Relaxed surfaces of TeSb2Th3 (Immm)

Miller indices refer to the conventional cell with roughly a = 4.5 Å, b = 13.4 Å, c = 6.3 Å. A slab's termination, or an adsorbate's site, needn't be the most stable one. Unless it was free, the lattice is the bulk crystal's, which may come from another functional.

A (130) slab (6 Sb, 3 Te and 9 Th atoms), relaxed in RPBE:
18
Lattice="6.3918 0 0 -3.1959 9.5923 0 0 0 22.0772" pbc="T T F"
Sb 0 0.382 7.625
Sb 3.196 3.623 7.611
Te 0 6.792 7.633
Th 3.196 0.473 8.043
Th 0 3.555 8.068
Th 3.196 6.8 8.1
Th 0 0.016 11.031
Sb 3.196 0.029 11.009
Te 0 3.223 11.039
Th 3.196 3.223 11.039
Th 0 6.431 11.046
Sb 3.196 6.418 11.068
Th 0 2.892 14.009
Th 3.196 5.974 14.034
Th 0 9.239 13.977
Te 3.196 9.247 14.444
Sb 3.196 2.824 14.466
Sb 0 6.065 14.452

A (130) slab with H added as an adsorbate (1 H, 6 Sb, 3 Te and 9 Th atoms), relaxed in RPBE with the first 12 atoms held:
19
Lattice="6.3918 0 0 -3.1959 9.5923 0 0 0 22.0772" pbc="T T F"
Sb 0 0.382 6.375
Sb 3.196 3.623 6.361
Te 0 6.792 6.383
Th 3.196 0.473 6.793
Th 0 3.555 6.818
Th 3.196 6.8 6.85
Th 0 0.016 9.781
Sb 3.196 0.029 9.759
Te 0 3.223 9.789
Th 3.196 3.223 9.789
Th 0 6.431 9.796
Sb 3.196 6.418 9.818
Th 0.06 9.424 12.729
Th 0.373 3.235 12.836
Th 2.955 6.015 12.849
Sb 3.583 2.904 13.095
Sb -0.257 6.349 13.097
Te -3.139 9.43 13.164
H 1.654 4.618 13.998

A (130) slab with H added as an adsorbate (1 H, 6 Sb, 3 Te and 9 Th atoms), relaxed in RPBE with the first 12 atoms held:
19
Lattice="6.3918 0 0 -3.1959 9.5923 0 0 0 22.0772" pbc="T T F"
Sb 0 0.382 6.375
Sb 3.196 3.623 6.361
Te 0 6.792 6.383
Th 3.196 0.473 6.793
Th 0 3.555 6.818
Th 3.196 6.8 6.85
Th 0 0.016 9.781
Sb 3.196 0.029 9.759
Te 0 3.223 9.789
Th 3.196 3.223 9.789
Th 0 6.431 9.796
Sb 3.196 6.418 9.818
Th 3.188 6.127 12.811
Th -0.004 9.415 12.758
Th -0.012 3.042 12.998
Sb 3.186 2.979 13.159
Sb -0.007 6.253 13.177
Te 3.192 9.364 13.155
H -0.036 2.717 15.06

A (001) slab (6 Sb, 3 Te and 9 Th atoms), relaxed in RPBE:
18
Lattice="4.5402 0 0 0 13.5102 0 0 0 22.0118" pbc="T T F"
Te 0 0 7.592
Sb 0 4.516 7.575
Sb 0 8.994 7.575
Th 2.27 2.329 8.021
Th 2.27 6.755 8.003
Th 2.27 11.181 8.021
Th 0 0 11.006
Sb 2.27 2.241 11.006
Th 0 4.486 11.006
Te 2.27 6.755 11.006
Th 0 9.024 11.006
Sb 2.27 11.269 11.006
Th 2.27 2.329 13.991
Th 2.27 6.755 14.009
Th 2.27 11.181 13.991
Te 0 0 14.42
Sb 0 4.516 14.437
Sb 0 8.994 14.437

A (001) slab with H added as an adsorbate (1 H, 12 Sb, 6 Te and 18 Th atoms), relaxed in RPBE with the first 24 atoms held:
37
Lattice="9.0804 0 0 0 13.5102 0 0 0 22.0118" pbc="T T F"
Te 0 0 6.342
Te 4.54 0 6.342
Sb 0 4.516 6.325
Sb 4.54 4.516 6.325
Sb 0 8.994 6.325
Sb 4.54 8.994 6.325
Th 2.27 2.329 6.771
Th 6.81 2.329 6.771
Th 2.27 6.755 6.753
Th 6.81 6.755 6.753
Th 2.27 11.181 6.771
Th 6.81 11.181 6.771
Th 0 0 9.756
Th 4.54 0 9.756
Sb 2.27 2.241 9.756
Sb 6.81 2.241 9.756
Th 0 4.486 9.756
Th 4.54 4.486 9.756
Te 2.27 6.755 9.756
Te 6.81 6.755 9.756
Th 0 9.024 9.756
Th 4.54 9.024 9.756
Sb 2.27 11.269 9.756
Sb 6.81 11.269 9.756
Th 2.267 2.326 12.748
Th 6.807 2.283 12.741
Th 2.267 11.194 12.748
Th 6.807 11.237 12.741
Th 6.808 6.76 12.769
Th 2.265 6.76 13
Sb 4.565 4.49 13.149
Sb 9.049 4.489 13.148
Sb 4.565 9.03 13.149
Sb 9.049 9.031 13.149
Te 0.014 0.005 13.17
Te 4.52 0.005 13.17
H 2.259 6.755 15.092

A (001) slab with H added as an adsorbate (1 H, 12 Sb, 6 Te and 18 Th atoms), relaxed in RPBE with the first 24 atoms held:
37
Lattice="9.0804 0 0 0 13.5102 0 0 0 22.0118" pbc="T T F"
Te 0 0 6.342
Te 4.54 0 6.342
Sb 0 4.516 6.325
Sb 4.54 4.516 6.325
Sb 0 8.994 6.325
Sb 4.54 8.994 6.325
Th 2.27 2.329 6.771
Th 6.81 2.329 6.771
Th 2.27 6.755 6.753
Th 6.81 6.755 6.753
Th 2.27 11.181 6.771
Th 6.81 11.181 6.771
Th 0 0 9.756
Th 4.54 0 9.756
Sb 2.27 2.241 9.756
Sb 6.81 2.241 9.756
Th 0 4.486 9.756
Th 4.54 4.486 9.756
Te 2.27 6.755 9.756
Te 6.81 6.755 9.756
Th 0 9.024 9.756
Th 4.54 9.024 9.756
Sb 2.27 11.269 9.756
Sb 6.81 11.269 9.756
Th 6.81 2.502 12.725
Th 6.81 11.008 12.725
Th 2.27 2.002 12.801
Th 2.27 6.755 12.762
Th 6.81 6.755 12.759
Th 2.27 11.508 12.801
Te 4.829 0 13.009
Te 8.791 0 13.009
Sb 0.086 4.493 13.179
Sb 4.455 4.493 13.179
Sb 0.086 9.017 13.179
Sb 4.455 9.017 13.179
H 2.27 0 13.903
